Relaxed structures: P-3m1 ZrTe2(0001) on P63/mmc La(0001)

12 cells of ZrTe2(0001) on 13 of La(0001), with [01-10] along [7-5-20]; the film is strained by −2.1% and −2.1% in the plane and +1.8% along its normal. The learned potential PET-MAD placed the film on the substrate, for up to three pairs of terminations. DFT then relaxed up to 6 Å on each side of the interface, with the rest of the substrate held and the rest of the film rigid, and the same atoms of each slab alone.

The interface (52 La, 48 Te and 24 Zr atoms), relaxed in r2SCAN+rVV10:
124
Lattice="-3.7503 12.9913 0 -9.3757 -9.7435 0 0 0 35.84" pbc="T T F"
La -9.372 -7.584 7.082
La -7.496 -4.337 7.082
La -9.372 -1.089 7.082
La -5.621 -1.089 7.082
La -1.871 -1.089 7.082
La -11.247 2.159 7.082
La -7.496 2.159 7.082
La -3.746 2.159 7.082
La -9.372 5.407 7.082
La -5.621 5.407 7.082
La -1.871 5.407 7.082
La -7.496 8.655 7.082
La -3.746 8.655 7.082
La -7.489 -6.507 9.85
La -9.364 -3.259 9.85
La -5.613 -3.259 9.85
La -11.239 -0.012 9.85
La -7.489 -0.012 9.85
La -3.738 -0.012 9.85
La -13.114 3.236 9.85
La -9.364 3.236 9.85
La -5.613 3.236 9.85
La -1.863 3.236 9.85
La -7.489 6.484 9.85
La -3.738 6.484 9.85
La -5.613 9.732 9.85
La -7.523 -2.559 12.605
La -5.253 1.222 12.608
La -9.674 1.301 12.61
La -5.471 -5.508 12.915
La -3.719 4.493 12.894
La -5.604 7.565 12.909
La -3.881 10.763 12.913
La -9.529 -5.397 13.003
La -1.795 0.933 12.974
La -11.109 4.442 12.956
La -3.969 -2.191 13.062
La -11.104 -1.944 13.074
La -7.351 4.136 13.078
La -7.501 0.006 14.606
La -7.76 -5.953 15.986
La -10.632 -3.265 16.025
La -3.134 -1.041 16.002
La -2.229 2.761 15.989
La -12.54 3.228 15.985
La -8.793 4.343 16.01
La -5.027 5.482 15.992
La -7.779 8.135 15.991
La -4.1 9.162 15.985
La -6.849 -2.402 16.132
La -9.928 0.646 16.133
La -5.765 1.803 16.135
Te -7.516 0.012 18.312
Te -9.388 -7.566 18.389
Te -8.486 -3.827 18.445
Te -4.637 -2.702 18.428
Te -11.301 -1.112 18.426
Te -3.701 1.087 18.441
Te -10.355 2.778 18.442
Te -6.596 3.861 18.431
Te -2.847 4.874 18.398
Te -9.383 6.531 18.399
Te -5.634 7.594 18.431
Te -4.68 11.365 18.385
Zr -7.828 -5.978 20.316
Zr -10.664 -3.261 20.315
Zr -6.892 -2.113 20.253
Zr -3.083 -1.075 20.312
Zr -9.681 0.54 20.256
Zr -5.982 1.618 20.253
Zr -2.165 2.734 20.313
Zr -12.55 3.272 20.312
Zr -8.783 4.374 20.318
Zr -5 5.429 20.33
Zr -7.814 8.125 20.328
Zr -4.077 9.227 20.324
Te -5.324 -0.525 22.046
Te -10.003 -5.398 22.105
Te -6.277 -4.294 22.052
Te -9.074 -1.612 22.055
Te -1.586 0.568 22.112
Te -11.867 1.1 22.064
Te -8.143 2.174 22.056
Te -4.401 3.233 22.057
Te -10.963 4.871 22.106
Te -7.198 5.965 22.103
Te -3.453 7.058 22.107
Te -6.267 9.755 22.109
Te -9.396 -7.561 25.263
Te -8.458 -3.772 25.263
Te -4.708 -2.689 25.263
Te -11.271 -1.065 25.263
Te -7.52 0.017 25.263
Te -3.77 1.1 25.263
Te -10.333 2.724 25.263
Te -6.583 3.807 25.263
Te -2.833 4.889 25.263
Te -9.396 6.513 25.263
Te -5.645 7.596 25.263
Te -4.708 11.385 25.263
Zr -7.833 -5.947 27.069
Zr -10.646 -3.24 27.069
Zr -6.896 -2.158 27.069
Zr -3.146 -1.075 27.069
Zr -9.709 0.549 27.069
Zr -5.958 1.632 27.069
Zr -2.208 2.714 27.069
Zr -12.521 3.255 27.069
Zr -8.771 4.338 27.069
Zr -5.021 5.421 27.069
Zr -7.833 8.127 27.069
Zr -4.083 9.21 27.069
Te -10.017 -5.395 28.879
Te -6.267 -4.313 28.879
Te -9.08 -1.606 28.879
Te -5.33 -0.524 28.879
Te -1.579 0.559 28.879
Te -11.893 1.1 28.879
Te -8.142 2.183 28.879
Te -4.392 3.265 28.879
Te -10.955 4.889 28.879
Te -7.205 5.972 28.879
Te -3.454 7.055 28.879
Te -6.267 9.761 28.879

The strained slab of P-3m1 ZrTe2(0001) alone (48 Te and 24 Zr atoms), relaxed in r2SCAN+rVV10:
72
Lattice="-3.7503 12.9913 0 -9.3757 -9.7435 0 0 0 24" pbc="T T F"
Te -9.358 -7.588 6.749
Te -7.485 -0.008 6.75
Te -8.421 -3.799 6.751
Te -4.67 -2.716 6.751
Te -11.233 -1.091 6.751
Te -3.732 1.074 6.751
Te -10.296 2.696 6.751
Te -6.544 3.78 6.751
Te -2.796 4.862 6.75
Te -9.358 6.487 6.75
Te -5.608 7.569 6.751
Te -4.67 11.357 6.75
Zr -7.795 -5.971 8.562
Zr -10.607 -3.263 8.562
Zr -6.856 -2.181 8.561
Zr -3.107 -1.098 8.562
Zr -9.673 0.524 8.563
Zr -5.92 1.608 8.562
Zr -2.169 2.691 8.563
Zr -12.483 3.233 8.562
Zr -8.732 4.313 8.563
Zr -4.981 5.398 8.563
Zr -7.796 8.102 8.562
Zr -4.047 9.186 8.563
Te -9.979 -5.42 10.368
Te -6.229 -4.337 10.367
Te -9.043 -1.632 10.369
Te -5.291 -0.549 10.368
Te -1.542 0.535 10.369
Te -11.855 1.076 10.368
Te -8.104 2.158 10.369
Te -4.354 3.24 10.368
Te -10.917 4.863 10.368
Te -7.166 5.947 10.368
Te -3.417 7.03 10.369
Te -6.229 9.735 10.368
Te -9.35 -7.587 13.635
Te -8.412 -3.798 13.635
Te -4.662 -2.716 13.635
Te -11.225 -1.092 13.635
Te -7.475 -0.009 13.635
Te -3.724 1.074 13.635
Te -10.287 2.697 13.635
Te -6.537 3.78 13.635
Te -2.787 4.863 13.635
Te -9.35 6.487 13.635
Te -5.6 7.569 13.635
Te -4.662 11.358 13.635
Zr -7.788 -5.973 15.441
Zr -10.6 -3.267 15.441
Zr -6.85 -2.184 15.441
Zr -3.1 -1.101 15.441
Zr -9.663 0.523 15.441
Zr -5.912 1.605 15.441
Zr -2.162 2.688 15.441
Zr -12.476 3.229 15.441
Zr -8.725 4.312 15.441
Zr -4.975 5.394 15.441
Zr -7.788 8.101 15.441
Zr -4.037 9.183 15.441
Te -9.972 -5.422 17.251
Te -6.222 -4.339 17.251
Te -9.034 -1.633 17.251
Te -5.284 -0.55 17.251
Te -1.534 0.532 17.251
Te -11.847 1.074 17.251
Te -8.097 2.156 17.251
Te -4.346 3.239 17.251
Te -10.909 4.863 17.251
Te -7.159 5.946 17.251
Te -3.409 7.028 17.251
Te -6.222 9.735 17.251
